Relaxed structures: GaAs0.3125Sb0.6875/In0.3125Al0.6875As on In0.25Al0.75As(001)

Each layer is strained to the substrate's lattice, and an alloy is one quasirandom cell.

A superlattice of the two layers (Al15As33Ga24In9Sb15), relaxed in r2SCAN:
96
Lattice="8.1614 0 0 0 8.1614 0 0 0 35.8745" pbc="T T T"
Ga 0.03 4.127 0.757
Ga 4.053 4.093 0.817
Ga 0.092 8.114 0.839
Ga 3.98 8.141 0.922
Sb 6.147 4.104 2.347
Sb 2.015 4.112 2.395
As 2.005 8.112 2.389
Sb 6.146 8.141 2.399
Ga 1.951 1.941 3.818
Ga 6.234 2.068 3.931
Ga 2.03 6.2 3.943
Ga 6.124 6.097 4.018
As 0.047 2.045 5.366
Sb 4.056 2.042 5.354
As 0.023 6.117 5.384
As 4.052 6.11 5.38
Ga 0.005 0.003 6.742
Ga 0.087 4.082 6.815
Ga 4.082 8.068 6.818
Ga 3.981 4.161 6.888
As 2.017 4.099 8.352
Sb 6.132 4.093 8.388
Sb 6.142 8.148 8.362
Sb 2.025 8.152 8.363
Ga 2.033 2.143 9.84
Ga 2.02 6.027 9.86
Ga 6.12 2.016 9.963
Ga 6.135 6.145 9.983
Sb 0.035 2.022 11.52
Sb 4.038 2.034 11.502
Sb 0.039 6.133 11.521
Sb 4.039 6.123 11.508
Ga 3.956 0.001 13.144
Ga 4.092 4.073 13.084
Ga 8.148 4.089 13.068
Ga 0.113 8.143 13.17
Sb 2.029 4.078 14.633
Sb 6.131 4.093 14.674
As 2.045 8.14 14.685
Sb 6.106 8.142 14.652
Ga 1.984 1.957 16.134
Ga 6.198 2.033 16.231
Ga 2.057 6.175 16.182
Ga 6.088 6.121 16.303
As 0.038 2.016 17.608
As 0.034 6.145 17.574
Sb 4.059 2.11 17.712
As 4.029 6.049 17.684
In 0.056 4.102 19.188
In 0.04 8.143 19.233
Al 4.03 4.198 19.297
In 4.048 8.066 19.329
As 6.056 4.202 20.676
As 2.111 4.104 20.839
As 6.154 8.062 20.816
As 2.015 8.159 20.945
In 6.11 2.083 22.221
Al 6.134 6.098 22.224
Al 2.052 2.067 22.265
Al 2.032 6.111 22.284
As 4.109 6.119 23.633
As 0.086 2.057 23.739
As 8.137 6.105 23.659
As 3.995 2.049 23.751
Al 4.091 4.115 25.071
Al 8.154 4.105 25.089
Al 4.092 8.132 25.069
Al 8.153 8.138 25.085
As 2.047 4.19 26.414
As 2.056 8.057 26.437
As 6.106 0.004 26.509
As 6.116 4.079 26.487
In 2.064 2.059 27.913
Al 6.102 2.057 27.913
Al 2.06 6.105 27.905
Al 6.104 6.107 27.902
As 0.009 6.112 29.233
As 4.073 6.017 29.322
As 8.061 2.045 29.354
As 4.186 2.145 29.439
Al 4.09 4.116 30.895
In 8.155 4.119 30.914
In 0.009 8.12 30.886
In 4.078 8.128 30.87
As 2.148 4.081 32.423
As 6.014 4.195 32.41
As 2.051 0.005 32.504
As 6.117 8.044 32.454
Al 2.074 6.11 33.84
In 6.103 2.036 33.893
Al 2.061 2.056 33.855
Al 6.091 6.123 33.911
As 0.028 6.129 35.216
As 0.116 2.034 35.342
As 4.054 6.142 35.313
As 3.964 2.014 35.388
